Relaxed structures: Fm-3m Pt(111) on Imm2 Cu2SnTe3(101)

7 cells of Pt(111) on 1 of Cu2SnTe3(101), with [12-3] along [10-1]; the film is strained by +1.3% and +1.1% in the plane and −1.4% along its normal. The learned potential PET-MAD placed the film on the substrate, for up to three pairs of terminations. DFT then relaxed up to 6 Å on each side of the interface, with the rest of the substrate held and the rest of the film rigid, and the same atoms of each slab alone.

The interface (Cu8Pt42Sn4Te12), relaxed in r2SCAN+rVV10:
66
Lattice="7.4419 0 0 -3.7209 6.4596 0 0 0 38.4" pbc="T T F"
Te 3.774 2.288 6.741
Te 0.053 4.161 6.74
Te 3.505 6.458 6.748
Sn -1.279 6.457 7.513
Cu 6.175 2.157 7.656
Cu 2.454 4.296 7.651
Te -1.174 2.322 10.226
Te 2.547 4.136 10.222
Te 2.288 0.002 10.414
Sn 5.033 0 11.097
Cu 1.179 2.2 11.192
Cu 4.9 4.259 11.192
Te 1.366 2.326 13.738
Te -2.355 4.134 13.738
Te 1.281 6.452 13.968
Cu 3.757 2.151 14.515
Cu 0.027 4.299 14.548
Sn -3.413 6.454 15.117
Te 3.44 2.367 17.011
Te -0.167 4.103 17.066
Sn -1.459 6.402 18.274
Cu 5.276 3.317 18.444
Te 6.22 0.254 18.507
Cu 1.969 3.839 18.469
Pt 3.659 3.611 20.432
Pt -3.163 6.362 20.365
Pt 3.185 0.894 20.538
Pt 5.801 1.836 20.506
Pt 1.017 2.666 20.543
Pt -1.097 4.52 20.451
Pt 1.471 5.405 20.487
Pt 5.265 3.29 22.741
Pt 3.147 5.146 22.741
Pt -1.681 6.07 22.733
Pt 4.74 0.526 22.778
Pt -0.045 1.444 22.77
Pt 2.612 2.394 22.784
Pt 0.476 4.253 22.758
Pt 6.329 0.222 24.986
Pt 1.542 1.142 24.986
Pt 4.201 2.08 24.983
Pt -0.587 2.998 24.988
Pt 2.059 3.925 24.991
Pt -2.716 4.837 24.981
Pt -0.065 5.767 24.983
Pt 3.127 0.84 27.192
Pt 5.785 1.762 27.192
Pt 1.001 2.685 27.192
Pt 3.658 3.608 27.192
Pt -1.126 4.531 27.192
Pt 1.532 5.454 27.192
Pt -3.252 6.376 27.192
Pt 4.723 0.532 29.407
Pt -0.061 1.455 29.407
Pt 2.597 2.378 29.407
Pt 5.254 3.3 29.407
Pt 0.47 4.223 29.407
Pt 3.128 5.146 29.407
Pt -1.656 6.069 29.407
Pt 6.318 0.227 31.662
Pt 1.534 1.15 31.662
Pt 4.191 2.073 31.662
Pt -0.593 2.996 31.662
Pt 2.065 3.919 31.662
Pt -2.719 4.841 31.662
Pt -0.061 5.764 31.662

The strained slab of Fm-3m Pt(111) alone (Pt42), relaxed in r2SCAN+rVV10:
42
Lattice="7.4419 0 0 -3.7209 6.4596 0 0 0 25.6" pbc="T T F"
Pt 3.131 0.858 7.225
Pt 5.786 1.782 7.224
Pt 1.002 2.702 7.224
Pt 3.662 3.629 7.224
Pt -1.123 4.551 7.223
Pt 1.533 5.47 7.224
Pt -3.25 6.397 7.224
Pt 4.721 0.546 9.479
Pt -0.064 1.469 9.479
Pt 2.594 2.392 9.479
Pt 5.251 3.315 9.48
Pt 0.467 4.237 9.479
Pt 3.125 5.16 9.48
Pt -1.657 6.084 9.48
Pt 6.313 0.235 11.695
Pt 1.529 1.158 11.694
Pt 4.187 2.08 11.695
Pt -0.597 3.004 11.694
Pt 2.061 3.927 11.694
Pt -2.724 4.849 11.695
Pt -0.066 5.773 11.695
Pt 3.126 0.849 13.908
Pt 5.784 1.771 13.908
Pt 1 2.694 13.908
Pt 3.658 3.617 13.908
Pt -1.126 4.54 13.908
Pt 1.532 5.463 13.908
Pt -3.252 6.385 13.908
Pt 4.722 0.541 16.123
Pt -0.062 1.464 16.123
Pt 2.596 2.387 16.123
Pt 5.254 3.309 16.123
Pt 0.47 4.232 16.123
Pt 3.128 5.155 16.123
Pt -1.656 6.078 16.123
Pt 6.317 0.236 18.377
Pt 1.533 1.159 18.377
Pt 4.191 2.082 18.377
Pt -0.593 3.005 18.377
Pt 2.065 3.928 18.377
Pt -2.719 4.85 18.377
Pt -0.062 5.773 18.377
